Relaxed point defects in IAgCaSrO6 (P21)

Each is one defect in a periodic cell, named by the atoms that it adds and removes. Nearby atoms may have rearranged, and its site needn't be the most stable one. Unless it was free, the lattice is the bulk crystal's, which may come from another functional.

Sr in place of one O atom (Ag8Ca8I8O47Sr9, charge +3, atomic moments summing to 0.8 μB), loosely relaxed in r2SCAN:
80
Lattice="-11.3413 0 -0.1718 -5.5743 6.0198 7.9792 5.5743 6.0198 -7.9792" pbc="T T T"
Ag -4.231 6.009 -6.163
Ag 1.239 6.166 -6.143
O -6.427 7.437 -5.942
O -0.82 7.75 -5.076
O -7.494 3.271 -4.409
Sr -4.929 8.611 -4.268
Sr -1.283 5.475 -4.194
Sr -7.142 5.688 -4.212
Sr 1.335 8.852 -4.055
O 1.756 6.386 -3.855
O -3.538 6.556 -3.675
Sr -1.997 8.441 -2.882
O -5.185 4.514 -2.835
O 0.468 4.435 -2.579
O -5.842 7.04 -2.457
O -0.33 6.948 -2.28
Ag -1.511 3.057 -2.162
O -8.394 5.117 -2.001
I -4.342 5.977 -2.029
I 1.313 6.029 -2.041
Ag -7.204 9.06 -2.011
Ag -7.099 3.132 -1.933
O -2.878 10.645 -1.903
O -9.176 7.645 -1.683
O -2.84 4.909 -1.629
O -3.258 1.29 -1.49
O -8.937 1.508 -1.398
O -3.423 7.44 -1.22
Ag -0.893 10.097 -0.944
O -10.541 5.624 -0.462
O -5.109 5.47 -0.4
O -10.664 11.696 -0.368
Ca -7.136 0.24 -0.281
Ca -7.262 6.392 -0.346
O -4.86 11.5 -0.304
Ca -9.99 3.326 -0.183
Ca -4.175 3.274 -0.233
Ca -1.482 6.247 -0.077
O -1.027 2.831 0.047
O -6.254 8.601 0.039
Ca -9.647 9.316 0.014
Ca -1.549 0.564 0.079
Ca -4.032 9.309 0.141
O -6.361 2.456 0.322
O -0.568 8.392 0.271
O -8.081 4.492 0.819
O -7.845 10.497 1.254
O -2.107 10.47 1.313
O -8.377 7.854 1.366
O -3.131 2.156 1.548
O -2.413 4.689 1.453
O -8.812 2.037 1.604
O -2.757 7.92 1.662
I -7.218 3.12 1.824
I -1.507 3.096 1.837
Ag -9.777 5.952 1.772
Ag -4.261 5.966 1.819
I -12.536 8.916 1.814
I -6.884 8.935 1.765
O -11.243 4.035 1.903
O -10.966 9.957 2.018
O -5.39 10.038 2.153
O -5.801 4.293 2.375
O -11.602 7.414 2.424
O -5.867 7.479 2.37
O -13.166 3.261 3.516
O -7.523 9.118 3.543
Sr -12.606 5.732 3.816
Sr -9.936 8.625 3.879
Sr -4.135 8.737 3.916
Sr -6.927 6.049 3.977
O -9.381 6.188 4.128
O -3.566 6.38 4.333
O -10.956 4.418 5.294
O -5.22 4.645 5.318
O -11.393 7.005 5.711
O -5.651 7.219 5.759
I -9.908 5.854 5.904
I -15.525 6.089 5.893
O -14.103 4.918 6.284

Sr in place of one O atom (Ag8Ca8I8O47Sr9, charge -1, atomic moments summing to 0.9 μB), loosely relaxed in r2SCAN:
80
Lattice="-11.3413 0 -0.1718 -5.5743 6.0198 7.9792 5.5743 6.0198 -7.9792" pbc="T T T"
Ag -4.395 6.263 -6.439
Ag 1.51 6.014 -5.899
O -0.5 7.219 -5.409
O -6.082 7.548 -5.315
O -8.049 3.483 -4.612
Sr -6.961 5.68 -4.07
Sr 1.165 8.691 -3.992
Sr -1.436 5.628 -3.924
Sr -4.212 8.767 -3.86
O -3.783 6.301 -3.807
O 2.066 6.43 -3.58
Ag -8.054 2.209 -2.879
O -5.237 4.447 -2.67
O 0.603 4.46 -2.611
Ag -7.299 8.913 -2.306
O -0.169 6.982 -2.215
O -5.918 7.063 -2.234
I -9.938 5.993 -2.049
I -4.3 6.042 -1.997
Ag -1.234 3.127 -1.806
Ag -1.382 9.192 -1.832
O -8.566 10.831 -1.733
O -2.615 4.922 -1.585
O -8.341 5.055 -1.637
O -3.439 1.693 -1.49
O -3.301 7.755 -1.483
O -9.12 7.536 -1.339
Sr -6.541 3.571 -0.93
O -8.245 1.924 -0.787
O -10.645 5.515 -0.366
O -10.899 11.484 -0.429
Ca -1.617 0.408 -0.19
O -5.027 5.468 -0.165
O -4.824 11.819 -0.206
Ca -1.513 6.433 -0.13
Ca -7.185 6.587 -0.059
Ca -9.822 9.453 -0.095
Ca -4.227 9.453 -0.061
O -6.63 8.924 -0.032
Ca -3.608 3.497 0.102
Ca -9.653 3.416 0.223
O -0.619 8.572 0.268
O -0.437 2.509 0.369
O -2.342 10.535 1.11
O -2.007 4.528 1.334
O -7.792 4.618 1.278
O -2.927 7.987 1.426
O -8.121 10.656 1.412
O -2.649 1.89 1.516
O -8.695 8.095 1.501
Ag -9.939 6.124 1.754
I -7.118 9.106 1.772
I -6.963 2.774 1.921
I -12.521 2.959 1.87
O -5.155 3.647 1.882
I -1.45 9.055 1.888
O -8.765 2.094 2.011
Ag -4.258 5.826 2.036
O -5.543 10.101 2.024
O -6.205 7.47 2.091
O -11.323 10.132 2.169
O -11.057 4.054 2.328
O -11.913 7.593 2.525
O -13.382 3.341 3.495
O -7.462 9.22 3.619
O -7.201 3.328 3.69
Sr -4.662 8.635 3.75
Sr -12.578 5.629 3.836
Sr -7.106 5.781 3.779
Sr -9.937 8.799 3.802
O -3.594 6.411 4.108
O -9.506 6.378 4.151
O -5.247 4.6 5.246
O -10.891 4.564 5.545
O -5.993 7.114 5.556
O -11.501 7.16 5.758
I -4.347 6.033 6.012
I -9.931 6.131 5.98
O -8.365 5.113 6.186
Ca -12.757 5.996 7.691

Sr in place of one Ag atom (Ag7Ca8I8O48Sr9, charge +1), loosely relaxed in r2SCAN:
80
Lattice="-11.3413 0 -0.1718 -5.5743 6.0198 7.9792 5.5743 6.0198 -7.9792" pbc="T T T"
Ag -4.271 6.048 -6.177
Ag 1.388 6.068 -6.07
O -6.203 7.433 -5.735
O -0.563 7.508 -5.51
O -7.667 3.311 -4.443
O -2.009 3.265 -4.351
Sr -4.499 8.696 -4.155
Sr -1.337 5.648 -4.089
Sr -7.011 5.693 -4.138
Sr 1.387 8.727 -4.112
O 1.936 6.333 -3.72
O -3.673 6.381 -3.739
O -5.175 4.49 -2.592
O 0.47 4.47 -2.523
O -5.849 7.052 -2.366
O -0.198 7.036 -2.307
Ag -7.151 3.053 -2.077
Ag -7.167 9.07 -2.074
Ag -1.506 3.047 -2.029
I -4.298 6.049 -1.989
Sr -1.486 9.046 -2.008
I 1.358 6.025 -1.946
O -8.419 5.028 -1.749
O -2.749 5.05 -1.581
O -9.142 1.52 -1.516
O -9.092 7.593 -1.534
O -3.456 1.548 -1.403
O -3.401 7.618 -1.378
O -10.611 5.65 -0.385
O -10.706 11.586 -0.398
O -4.96 5.665 -0.27
Ca -7.236 0.386 -0.198
Ca -7.199 6.4 -0.207
O -4.993 11.651 -0.245
Ca -1.554 0.413 -0.077
Ca -9.81 3.393 -0.116
Ca -4.162 3.403 -0.006
Ca -1.496 6.305 0.023
Ca -9.755 9.399 -0.023
O -6.384 2.62 0.106
O -0.735 2.653 0.13
O -6.417 8.665 0.098
Ca -4.216 9.413 0.117
O -0.664 8.601 0.213
O -7.927 4.576 1.232
O -2.22 10.549 1.317
O -7.939 10.582 1.291
O -8.576 2.004 1.439
O -2.268 4.558 1.383
O -2.898 2.011 1.544
O -8.551 7.985 1.488
O -2.867 8.004 1.558
I -7.033 3.017 1.832
Ag -9.856 6.048 1.826
I -12.655 9.007 1.769
I -7.011 9.018 1.846
I -1.318 2.998 1.883
Ag -4.171 6.054 1.91
O -11.101 4.01 2.011
O -11.101 10.017 2.106
O -5.485 4.033 2.183
O -5.458 10.042 2.188
O -11.775 7.449 2.366
O -6.064 7.488 2.391
O -13.149 3.268 3.519
O -7.653 3.347 3.598
Sr -6.971 5.774 3.814
Sr -12.618 5.687 3.862
Sr -9.982 8.688 3.917
Sr -4.279 8.691 3.981
O -9.339 6.304 4.237
O -3.667 6.286 4.279
O -10.799 4.443 5.405
O -5.163 4.423 5.405
O -11.494 7.006 5.655
O -5.832 6.982 5.684
I -9.931 6.006 6.002
I -4.28 5.98 6.038
O -14.071 4.977 6.271
O -8.378 4.999 6.402

Ca in place of one O atom (Ag8Ca9I8O47Sr8, charge +2), loosely relaxed in r2SCAN:
80
Lattice="-11.3413 0 -0.1718 -5.5743 6.0198 7.9792 5.5743 6.0198 -7.9792" pbc="T T T"
Ag -4.32 6.128 -6.222
Ag 1.482 6.005 -5.951
O -0.428 7.361 -5.473
O -6.039 7.518 -5.483
O -7.968 3.553 -4.601
Sr -7.071 5.791 -4.127
Sr -1.352 5.681 -4.012
Sr -4.192 8.735 -4.038
Sr 1.256 8.724 -3.985
O -3.714 6.305 -3.702
O 1.897 6.361 -3.622
Ag -7.715 2.187 -2.998
O -5.304 4.483 -2.691
O 0.482 4.437 -2.481
O -5.886 7.041 -2.291
O -0.26 6.984 -2.174
Ag -7.188 9.016 -2.201
I -10.012 6.007 -2.045
I -4.364 5.996 -1.983
Ag -1.416 3.085 -1.894
Ag -1.409 9.164 -1.914
O -8.397 5.034 -1.723
O -8.53 10.912 -1.623
O -2.859 4.936 -1.53
O -3.404 1.646 -1.397
O -9.131 7.567 -1.433
O -8.974 1.456 -1.275
O -3.459 7.497 -1.298
Ca -6.689 3.796 -1.09
O -10.743 11.623 -0.411
O -5.144 5.433 -0.33
O -10.607 5.579 -0.312
O -4.829 11.705 -0.192
Ca -7.183 0.099 -0.101
Ca -1.576 0.386 -0.101
Ca -1.52 6.391 -0.097
Ca -7.278 6.627 -0.089
Ca -9.862 9.42 -0.054
O -6.576 8.87 0.029
Ca -4.229 9.395 -0.014
Ca -9.803 3.348 0.061
Ca -3.741 3.447 0.193
O -0.701 8.577 0.223
O -0.632 2.583 0.275
O -7.789 4.534 0.999
O -2.352 10.533 1.119
O -2.105 4.551 1.426
O -2.95 7.985 1.522
O -8.653 8.062 1.511
O -8.076 10.618 1.454
O -2.727 1.911 1.636
O -8.57 1.989 1.609
I -6.861 2.901 1.787
I -12.554 2.968 1.85
Ag -9.793 6.045 1.814
I -7.074 9.063 1.833
I -1.44 9.07 1.879
O -5.196 3.935 2.05
Ag -4.172 6.003 1.977
O -11.281 10.141 2.083
O -5.523 10.081 2.093
O -11.018 4.022 2.192
O -6.163 7.438 2.188
O -11.888 7.615 2.509
O -7.379 3.406 3.522
O -13.232 3.296 3.574
O -7.458 9.21 3.676
Sr -12.422 5.596 3.789
Sr -9.935 8.842 3.775
Sr -7.026 5.805 3.931
Sr -4.543 8.708 3.853
O -9.527 6.448 4.207
O -3.439 6.428 4.396
O -5.161 4.589 5.323
O -10.799 4.525 5.488
O -5.664 7.147 5.661
I -15.557 6.016 5.908
O -11.529 7.131 5.93
I -9.908 6.103 6.029
O -8.293 5.135 6.198

Ca in place of one O atom (Ag8Ca9I8O47Sr8, charge +4), loosely relaxed in r2SCAN:
80
Lattice="-11.3413 0 -0.1718 -5.5743 6.0198 7.9792 5.5743 6.0198 -7.9792" pbc="T T T"
Ag -4.254 6.197 -6.364
Ag 1.427 6.046 -5.753
O -5.867 7.474 -5.535
O -0.574 7.635 -5.011
O -7.857 3.516 -4.517
Sr -6.953 5.785 -4.145
Sr 1.495 8.825 -3.99
Sr -1.394 5.618 -3.925
O -3.685 6.519 -3.665
O 2.058 6.46 -3.566
Sr -4.501 8.933 -3.649
O -5.188 4.563 -2.692
O 0.626 4.433 -2.586
O -0.17 6.951 -2.161
O -5.863 7.071 -2.209
Ag -7.336 8.88 -2.139
I -9.933 5.983 -2.037
I -4.286 6.074 -1.961
Ag -1.353 9.122 -1.992
Ag -1.232 3.175 -1.891
O -5.878 1.525 -1.767
O -8.788 10.65 -1.834
O -8.327 4.993 -1.649
O -2.741 5.022 -1.598
O -3.213 1.604 -1.494
O -9.045 1.206 -1.351
O -9.097 7.498 -1.293
O -3.437 7.574 -1.222
Ca -6.521 3.724 -1.082
O -10.883 11.476 -0.565
O -10.609 5.451 -0.361
O -5.009 5.426 -0.301
Ca -7.219 11.826 -0.349
Ca -1.637 0.314 -0.084
Ca -9.733 3.272 -0.143
Ca -1.462 6.42 -0.091
Ca -7.187 6.619 -0.069
Ca -9.931 9.359 0.003
O -4.805 11.946 0.009
Ca -3.527 3.401 0.06
O -6.601 8.943 0.056
Ca -4.213 9.502 0.083
O -0.575 2.519 0.223
O -0.793 8.625 0.2
O -7.904 1.804 0.956
O -7.672 4.344 0.967
O -2.385 10.575 1.242
O -1.997 4.52 1.452
O -8.165 10.587 1.481
O -8.651 7.986 1.554
O -2.98 8.038 1.609
O -2.625 1.918 1.682
O -5.27 3.63 1.683
Ag -9.945 6.113 1.707
I -12.395 2.929 1.816
Ag -4.2 5.964 1.923
I -7.109 9.054 1.86
I -1.442 9.087 1.901
I -6.961 2.968 2.038
O -11.263 10.146 2.042
O -10.829 3.951 2.108
O -5.596 10.13 2.149
O -6.149 7.431 2.16
O -11.854 7.609 2.432
O -7.793 3.622 3.517
O -12.945 3.241 3.591
Sr -12.472 5.628 3.676
O -7.488 9.113 3.71
Sr -4.483 8.669 3.765
Sr -9.988 8.849 3.773
Sr -7.327 6.114 4.051
O -3.518 6.318 4.268
O -9.848 6.416 4.293
O -5.424 4.625 5.022
Ag -13.356 8.114 5.04
O -5.7 7.164 5.591
O -11.29 4.849 5.818
I -4.365 5.896 5.933
O -8.613 4.987 6.216
I -10.038 6.232 6.168

Ca in place of one O atom (Ag8Ca9I8O47Sr8, charge -2), loosely relaxed in r2SCAN:
80
Lattice="-11.3413 0 -0.1718 -5.5743 6.0198 7.9792 5.5743 6.0198 -7.9792" pbc="T T T"
Ag -4.387 6.235 -6.391
Ag 1.519 6.005 -5.944
O -0.492 7.21 -5.486
O -6.107 7.529 -5.338
O -8.073 3.481 -4.664
O -1.873 3.248 -4.364
Sr -6.985 5.671 -4.079
Sr -1.507 5.679 -3.922
O -3.922 6.148 -3.87
Sr -4.18 8.674 -3.898
Sr 1.182 8.669 -3.896
O 2.042 6.393 -3.586
Ag -7.933 2.264 -2.9
O -5.41 4.357 -2.595
O 0.592 4.457 -2.57
Ag -7.253 8.973 -2.278
O -6.02 7.045 -2.236
O -0.197 6.98 -2.239
I -9.965 6.004 -2.043
I -4.398 5.982 -1.983
Ag -1.279 3.077 -1.822
Ag -1.368 9.207 -1.824
O -2.601 4.8 -1.566
O -8.371 5.091 -1.61
O -3.231 7.858 -1.591
O -3.484 1.672 -1.474
O -9.162 7.582 -1.386
Ca -6.727 3.751 -0.923
O -8.16 2.066 -0.816
O -10.861 11.522 -0.402
O -10.663 5.556 -0.35
O -4.831 11.738 -0.253
Ca -7.151 0.122 -0.228
Ca -1.6 0.412 -0.193
Ca -1.572 6.43 -0.219
O -5.24 5.3 -0.086
Ca -4.174 9.416 -0.124
Ca -9.797 9.487 -0.098
Ca -7.209 6.609 -0.04
O -6.574 8.901 -0.02
Ca -3.705 3.489 0.107
Ca -9.669 3.43 0.245
O -0.552 8.535 0.287
O -0.436 2.5 0.373
O -2.308 10.5 1.065
O -2.04 4.515 1.338
O -7.823 4.635 1.291
O -2.884 7.938 1.382
O -8.06 10.684 1.393
O -2.672 1.876 1.497
O -8.67 8.131 1.487
Ag -9.961 6.159 1.778
I -7.078 9.123 1.776
O -8.676 2.068 1.935
I -6.886 2.834 1.898
I -12.547 2.95 1.857
I -1.425 9.028 1.87
Ag -4.25 5.907 1.96
O -5.488 10.088 2.036
O -5.139 3.716 2.099
O -6.202 7.472 2.132
O -11.318 10.125 2.182
O -11.067 4.029 2.317
O -11.899 7.602 2.576
O -13.389 3.318 3.498
O -7.228 3.287 3.689
Sr -12.579 5.607 3.828
Sr -7.057 5.732 3.798
Sr -4.659 8.652 3.807
Sr -9.92 8.842 3.862
O -9.447 6.422 4.135
O -3.58 6.422 4.136
O -5.189 4.597 5.306
O -10.798 4.513 5.447
O -5.968 7.111 5.556
O -11.511 7.065 5.722
I -9.913 6.101 5.947
I -4.304 6.062 6.028
O -8.316 5.149 6.171
O -14.073 4.882 6.28

Ca in place of one O atom (Ag8Ca9I8O47Sr8, charge +3, atomic moments summing to 0.8 μB), loosely relaxed in r2SCAN:
80
Lattice="-11.3413 0 -0.1718 -5.5743 6.0198 7.9792 5.5743 6.0198 -7.9792" pbc="T T T"
Ag -4.282 6.176 -6.296
Ag 1.485 6.002 -5.875
O -5.908 7.498 -5.489
O -0.334 7.463 -5.306
O -7.965 3.559 -4.596
O -1.917 3.193 -4.304
Sr -7.019 5.791 -4.139
Sr -1.351 5.679 -3.985
Sr 1.43 8.75 -3.933
Sr -4.357 8.802 -3.801
O -3.701 6.375 -3.689
O 1.966 6.365 -3.603
O -5.254 4.512 -2.704
O 0.502 4.437 -2.519
O -5.885 7.038 -2.25
O -0.211 6.978 -2.165
Ag -7.239 8.989 -2.138
I -9.978 5.982 -2.044
I -4.337 6.015 -1.974
Ag -1.38 3.103 -1.894
Ag -1.406 9.163 -1.934
O -8.382 4.972 -1.694
O -8.642 10.83 -1.719
O -2.81 4.981 -1.534
O -9.057 1.389 -1.363
O -3.363 1.672 -1.36
O -9.099 7.525 -1.397
O -3.465 7.542 -1.293
Ca -6.603 3.7 -1.141
O -10.804 11.574 -0.475
O -5.093 5.403 -0.318
O -10.602 5.524 -0.328
Ca -1.607 0.369 -0.109
Ca -1.487 6.414 -0.106
Ca -7.236 6.589 -0.08
O -4.856 11.801 -0.091
Ca -9.739 3.315 -0.025
O -6.584 8.846 0.043
Ca -9.884 9.395 -0.048
Ca -4.25 9.453 0.023
Ca -3.642 3.471 0.208
O -0.732 8.604 0.211
O -0.57 2.559 0.262
O -7.697 4.393 0.933
O -2.38 10.553 1.126
O -8.248 1.769 1.257
O -8.135 10.588 1.42
O -2.006 4.546 1.474
O -8.683 8.026 1.526
O -2.964 8.005 1.526
O -2.64 1.92 1.678
I -12.435 2.947 1.845
Ag -9.906 6.115 1.765
I -7.108 9.049 1.835
I -6.806 2.899 1.871
I -1.458 9.097 1.875
Ag -4.183 6.02 1.993
O -5.188 3.954 2.078
O -5.569 10.085 2.099
O -11.298 10.172 2.063
O -10.879 3.991 2.169
O -6.205 7.419 2.204
O -11.894 7.633 2.48
O -7.577 3.408 3.469
O -13.044 3.251 3.602
Sr -12.442 5.604 3.731
Sr -9.963 8.88 3.741
Sr -4.552 8.704 3.831
Sr -7.175 5.866 3.966
O -3.497 6.379 4.323
O -9.679 6.495 4.275
Ag -13.318 8.149 4.937
O -5.278 4.581 5.214
O -11.004 4.672 5.62
O -5.734 7.127 5.603
I -4.302 5.976 6.01
I -9.984 6.189 6.117
O -11.542 7.348 6.104
O -8.424 5.12 6.207
Ca -12.833 6.031 7.768

Ca in place of one O atom (Ag8Ca9I8O47Sr8, charge -1, atomic moments summing to 0.9 μB), loosely relaxed in r2SCAN:
80
Lattice="-11.3413 0 -0.1718 -5.5743 6.0198 7.9792 5.5743 6.0198 -7.9792" pbc="T T T"
Ag -4.386 6.24 -6.417
Ag 1.526 5.993 -5.93
O -0.481 7.221 -5.49
O -6.103 7.523 -5.352
O -8.054 3.474 -4.645
O -1.898 3.242 -4.348
Sr -6.996 5.672 -4.076
Sr -1.474 5.675 -3.955
Sr 1.178 8.688 -3.95
Sr -4.211 8.689 -3.916
O -3.882 6.178 -3.817
O 2.016 6.403 -3.589
Ag -7.91 2.273 -2.876
O -5.37 4.363 -2.563
O 0.556 4.467 -2.564
Ag -7.273 8.962 -2.284
O -5.974 7.04 -2.231
O -0.224 6.99 -2.228
I -9.984 6.017 -2.044
I -4.376 5.983 -1.974
Ag -1.295 3.111 -1.816
Ag -1.386 9.177 -1.828
O -2.708 4.88 -1.567
O -8.382 5.101 -1.631
O -3.414 1.641 -1.496
O -3.335 7.676 -1.506
O -9.168 7.586 -1.386
Ca -6.732 3.802 -0.896
O -8.106 2.084 -0.796
O -10.866 11.51 -0.412
O -10.664 5.559 -0.348
Ca -1.595 0.395 -0.196
O -4.792 11.746 -0.245
O -5.125 5.431 -0.149
Ca -1.555 6.416 -0.142
Ca -4.214 9.414 -0.074
Ca -9.809 9.488 -0.101
Ca -7.24 6.65 -0.045
O -6.596 8.924 -0.013
Ca -3.715 3.443 0.107
Ca -9.679 3.422 0.221
O -0.591 8.553 0.262
O -0.46 2.505 0.35
O -2.324 10.509 1.085
O -7.799 4.641 1.243
O -2.058 4.5 1.314
O -2.9 7.952 1.393
O -8.069 10.691 1.411
O -2.679 1.872 1.506
O -8.679 8.13 1.488
I -12.551 2.946 1.849
Ag -9.946 6.144 1.776
I -7.096 9.126 1.792
O -8.707 2.077 1.947
I -6.913 2.818 1.888
I -1.432 9.036 1.872
O -5.152 3.734 2.001
Ag -4.215 5.888 2.023
O -5.509 10.097 2.049
O -6.203 7.482 2.126
O -11.314 10.118 2.18
O -11.073 4.03 2.298
O -11.904 7.582 2.533
O -13.381 3.321 3.493
O -7.218 3.297 3.678
Sr -12.562 5.608 3.846
Sr -7.039 5.746 3.797
Sr -4.646 8.654 3.809
Sr -9.947 8.799 3.861
O -9.438 6.371 4.127
O -3.549 6.442 4.149
O -5.171 4.603 5.282
O -10.796 4.489 5.482
O -5.951 7.118 5.552
O -11.465 7.065 5.717
I -9.885 6.076 5.946
I -4.296 6.064 6.028
O -8.298 5.092 6.166
O -14.065 4.879 6.279
Ca -12.704 6.119 7.734

Ca in place of one Ag atom (Ag7Ca9I8O48Sr8, charge +1), loosely relaxed in r2SCAN:
80
Lattice="-11.3413 0 -0.1718 -5.5743 6.0198 7.9792 5.5743 6.0198 -7.9792" pbc="T T T"
Ag -4.271 6.048 -6.163
Ag 1.395 6.062 -6.068
O -6.207 7.447 -5.694
O -0.522 7.48 -5.546
O -7.669 3.286 -4.443
O -2.022 3.288 -4.355
Sr -4.452 8.703 -4.154
Sr -7.019 5.691 -4.13
Sr -1.331 5.67 -4.077
Sr 1.369 8.74 -4.074
O -3.696 6.349 -3.784
O 1.936 6.352 -3.698
O -5.17 4.481 -2.579
O 0.449 4.505 -2.522
O -5.83 7.059 -2.369
O -0.205 7.098 -2.289
Ag -7.152 3.058 -2.072
Ag -7.166 9.065 -2.08
Ag -1.5 3.049 -2.016
I -4.28 6.051 -2.015
Ca -1.467 9.037 -2.011
I 1.347 6.049 -1.931
O -8.44 5.034 -1.715
O -2.726 5.059 -1.618
O -9.137 1.518 -1.527
O -9.086 7.602 -1.511
O -3.341 7.641 -1.464
O -3.412 1.493 -1.411
O -10.632 5.67 -0.375
O -10.695 11.62 -0.354
O -4.908 5.7 -0.276
O -4.972 11.628 -0.269
Ca -7.217 0.376 -0.207
Ca -7.176 6.396 -0.186
Ca -1.568 0.395 -0.086
Ca -9.804 3.398 -0.093
Ca -4.151 3.399 -0.014
Ca -1.515 6.346 0.002
Ca -9.789 9.402 -0.032
O -6.389 2.634 0.105
O -0.715 2.636 0.146
O -6.408 8.652 0.103
O -0.756 8.675 0.15
Ca -4.205 9.398 0.077
O -7.911 4.575 1.308
O -7.928 10.585 1.272
O -2.257 4.557 1.351
O -2.259 10.585 1.358
O -8.562 2.012 1.479
O -2.893 2.011 1.532
O -8.563 8.002 1.483
O -2.907 8.019 1.55
I -12.66 2.999 1.719
Ag -9.849 6.051 1.823
I -7.015 9.023 1.847
I -7.001 3.002 1.852
Ag -4.172 6.054 1.919
I -1.349 9.023 1.919
O -11.102 4.014 2.025
O -11.122 10.006 2.079
O -5.452 4.024 2.181
O -5.458 10.036 2.193
O -11.805 7.442 2.276
O -6.089 7.482 2.408
O -13.183 3.302 3.51
O -7.563 3.284 3.664
Sr -12.634 5.707 3.846
Sr -6.954 5.74 3.84
Sr -9.99 8.683 3.893
Sr -4.298 8.687 3.996
O -9.327 6.286 4.211
O -3.717 6.24 4.289
O -10.825 4.44 5.375
O -5.221 4.397 5.49
O -11.465 7.007 5.638
O -5.846 6.979 5.709
I -9.916 5.975 5.976
I -4.299 5.973 6.066
O -14.092 4.961 6.278
O -8.369 4.914 6.353

I in place of one O atom (Ag8Ca8I9O47Sr8, charge +1), loosely relaxed in r2SCAN:
80
Lattice="-11.3413 0 -0.1718 -5.5743 6.0198 7.9792 5.5743 6.0198 -7.9792" pbc="T T T"
Ag -4.306 6.138 -6.269
Ag 1.492 6.016 -6.044
O -6.367 7.368 -5.839
O -0.456 7.41 -5.79
O -7.765 3.332 -4.505
O -1.941 3.288 -4.384
Sr -7.029 5.615 -4.162
Sr -1.433 5.713 -4.089
Sr 1.309 8.665 -4.068
Sr -5.077 8.537 -3.958
O -3.976 6.248 -3.801
O 1.969 6.309 -3.687
I -2.157 8.923 -3.659
O -5.301 4.38 -2.504
O 0.402 4.487 -2.543
O -6.053 6.934 -2.285
O -0.185 7.039 -2.298
Ag -7.268 2.96 -2.231
Ag -1.496 3.061 -2.061
I -4.436 5.971 -1.985
I 1.325 6.008 -1.923
Ag -7.291 9.107 -1.935
O -8.499 4.958 -1.687
O -2.835 5.005 -1.682
O -9.116 1.562 -1.469
O -3.469 1.635 -1.526
O -9.086 7.556 -1.477
O -3.558 7.533 -1.428
Ag -1.015 9.65 -1.342
O -10.677 11.571 -0.459
O -10.68 5.624 -0.369
Ca -7.156 0.345 -0.22
O -5.003 5.607 -0.23
Ca -7.237 6.379 -0.192
Ca -1.575 6.421 -0.215
O -4.918 11.709 -0.231
Ca -1.523 0.448 -0.053
O -6.328 2.695 -0.088
Ca -9.851 3.403 -0.097
Ca -4.1 3.42 -0.123
Ca -9.68 9.392 0.039
Ca -4.093 9.412 -0.025
O -0.776 2.682 0.089
O -6.325 8.636 0.086
O -0.462 8.458 0.332
O -2.149 10.483 1.221
O -7.897 10.557 1.249
O -8.477 1.92 1.264
O -7.955 4.519 1.286
O -2.23 4.628 1.333
O -2.982 2.09 1.486
O -2.763 7.936 1.464
O -8.46 7.952 1.484
I -6.936 2.957 1.614
I -1.384 3.024 1.827
Ag -9.933 6.074 1.782
I -12.61 8.969 1.79
I -6.929 9.021 1.819
Ag -4.132 6.018 1.946
O -11.107 3.915 2.024
O -5.485 4.022 2.145
O -5.407 10.071 2.142
O -11.101 10.049 2.162
O -5.979 7.505 2.4
O -11.715 7.507 2.542
O -13.191 3.255 3.487
Sr -12.581 5.671 3.849
Sr -6.964 5.885 3.861
Sr -9.913 8.719 3.954
Sr -4.328 8.757 3.975
O -9.377 6.279 4.193
O -3.544 6.442 4.277
O -5.048 4.563 5.239
O -10.79 4.427 5.489
O -11.504 6.977 5.655
O -5.76 7.064 5.664
I -9.916 6.033 5.989
I -4.207 6.054 5.998
O -14.007 5.042 6.241
O -8.33 5.135 6.42

I in place of one O atom (Ag8Ca8I9O47Sr8, charge +3), loosely relaxed in r2SCAN:
80
Lattice="-11.3413 0 -0.1718 -5.5743 6.0198 7.9792 5.5743 6.0198 -7.9792" pbc="T T T"
Ag -4.268 6.099 -6.222
Ag 1.451 6.007 -6.016
O -6.304 7.428 -5.842
O -0.442 7.402 -5.695
O -7.8 3.372 -4.586
Sr -7.028 5.664 -4.16
Sr -1.417 5.634 -4.087
Sr -4.868 8.557 -4.024
Sr 1.324 8.688 -3.95
O -3.902 6.217 -3.796
O 1.936 6.265 -3.761
I -1.954 8.854 -3.429
O -5.361 4.387 -2.599
O 0.481 4.376 -2.525
O -0.189 6.9 -2.278
O -5.989 6.979 -2.327
O -4.947 10.345 -2.32
Ag -7.222 2.931 -2.239
Ag -7.269 9.054 -2.113
Ag -1.473 3.046 -2.03
I -4.44 5.931 -1.996
I 1.359 5.935 -1.955
O -8.419 4.946 -1.751
O -2.881 4.906 -1.664
O -3.568 1.737 -1.648
O -9.083 7.519 -1.576
O -8.976 1.503 -1.427
O -3.532 7.438 -1.359
Ag -1.511 9.886 -1.017
O -10.58 5.584 -0.362
O -10.659 11.668 -0.356
O -5.07 5.542 -0.269
Ca -1.54 6.327 -0.251
Ca -7.117 0.258 -0.172
Ca -7.252 6.374 -0.203
O -4.698 11.74 -0.192
Ca -9.797 3.357 -0.094
Ca -4.118 3.397 -0.091
Ca -9.699 9.401 -0.081
Ca -1.434 0.619 0.02
O -6.36 2.618 -0.034
O -6.547 8.682 0.02
Ca -4.321 9.272 -0.027
O -0.742 2.809 0.117
O -0.563 8.495 0.18
O -2.203 10.453 1.02
O -7.925 4.521 1.346
O -2.227 4.678 1.408
O -7.958 10.571 1.367
O -8.503 1.955 1.503
O -2.922 2.1 1.476
O -2.802 7.915 1.462
O -8.594 7.985 1.519
I -6.911 2.958 1.668
I -12.649 8.943 1.745
Ag -9.897 6.033 1.771
I -7.016 8.985 1.813
I -1.361 3.078 1.87
Ag -4.158 5.982 1.899
O -11.102 3.994 2.086
O -5.444 9.994 2.069
O -11.176 10.053 2.057
O -5.444 4.009 2.178
O -6.053 7.424 2.246
O -11.714 7.497 2.425
O -13.181 3.262 3.527
O -7.458 9.192 3.639
Sr -12.587 5.68 3.802
Sr -6.946 5.896 3.9
Sr -4.352 8.666 3.915
Sr -9.895 8.76 3.866
O -9.469 6.265 4.137
O -3.563 6.322 4.311
O -5.128 4.524 5.48
O -11.566 6.825 5.724
O -5.666 7.13 5.694
I -15.526 6.03 5.898
I -9.882 6.063 5.97
O -8.058 5.482 6.212
O -14.029 4.95 6.336
